Relaxed surfaces of IrSb (P63/mmc)

Miller indices refer to the conventional cell with roughly a = 4.0 Å, c = 5.6 Å. A slab's termination, or an adsorbate's site, needn't be the most stable one. Unless it was free, the lattice is the bulk crystal's, which may come from another functional.

A (10-10) slab with CO added as an adsorbate (CIr12OSb12), relaxed in r2SCAN with the first 16 atoms held:
26
Lattice="4.0287 5.5609 0 -4.0287 5.5609 0 0 0 23.624" pbc="T T F"
Sb 0 4.171 6.001
Sb 0 9.732 6.001
Ir -2.014 2.794 7.222
Ir 2.014 2.794 7.222
Ir -2.014 5.547 7.222
Ir 2.014 5.547 7.222
Sb 0 1.39 8.197
Sb 0 6.951 8.197
Sb -2.014 4.171 9.425
Sb 2.014 4.171 9.425
Ir 0 0 10.562
Ir 0 2.78 10.562
Ir 0 5.561 10.562
Ir 0 8.341 10.562
Sb -2.014 6.951 11.699
Sb 2.014 6.951 11.699
Sb 0.036 4.17 12.918
Sb -0.027 9.731 12.918
Ir 2.018 5.625 13.915
Ir -2.011 8.275 13.918
Ir -2.01 2.802 14.137
Ir -2.009 5.535 14.132
Sb 0.005 1.386 15.235
Sb 0.003 6.952 15.235
C -2.002 4.169 15.603
O -1.997 4.171 16.778

A (10-10) slab with CO added as an adsorbate (CIr12OSb12), relaxed in r2SCAN with the first 16 atoms held:
26
Lattice="4.0287 5.5609 0 -4.0287 5.5609 0 0 0 23.624" pbc="T T F"
Sb 0 4.171 6.001
Sb 0 9.732 6.001
Ir -2.014 2.794 7.222
Ir 2.014 2.794 7.222
Ir -2.014 5.547 7.222
Ir 2.014 5.547 7.222
Sb 0 1.39 8.197
Sb 0 6.951 8.197
Sb -2.014 4.171 9.425
Sb 2.014 4.171 9.425
Ir 0 0 10.562
Ir 0 2.78 10.562
Ir 0 5.561 10.562
Ir 0 8.341 10.562
Sb -2.014 6.951 11.699
Sb 2.014 6.951 11.699
Sb 0.03 4.112 12.918
Sb -0.023 9.673 12.917
Ir -2.01 5.518 13.846
Ir 2.018 5.577 13.907
Ir -2.01 8.274 13.937
Ir -2.011 2.783 14.253
Sb 0.058 1.233 15.19
Sb -0.05 6.793 15.191
C -2.012 3.626 15.901
O -2.013 4.01 16.987

A (10-10) slab with CO added as an adsorbate (CIr12OSb12), relaxed in HSE06+D4 with the first 16 atoms held:
26
Lattice="4.0287 5.5609 0 -4.0287 5.5609 0 0 0 23.624" pbc="T T F"
Sb 0 4.171 6.001
Sb 0 9.732 6.001
Ir -2.014 2.794 7.222
Ir 2.014 2.794 7.222
Ir -2.014 5.547 7.222
Ir 2.014 5.547 7.222
Sb 0 1.39 8.197
Sb 0 6.951 8.197
Sb -2.014 4.171 9.425
Sb 2.014 4.171 9.425
Ir 0 0 10.562
Ir 0 2.78 10.562
Ir 0 5.561 10.562
Ir 0 8.341 10.562
Sb -2.014 6.951 11.699
Sb 2.014 6.951 11.699
Sb 0.037 4.171 12.86
Sb -0.036 9.732 12.859
Ir 2.016 5.603 13.877
Ir -2.013 8.299 13.877
Ir -2.014 2.816 14.012
Ir -2.014 5.526 14.012
Sb 0.001 1.391 15.107
Sb 0.001 6.951 15.107
C -2.016 4.17 15.508
O -2.02 4.171 16.672
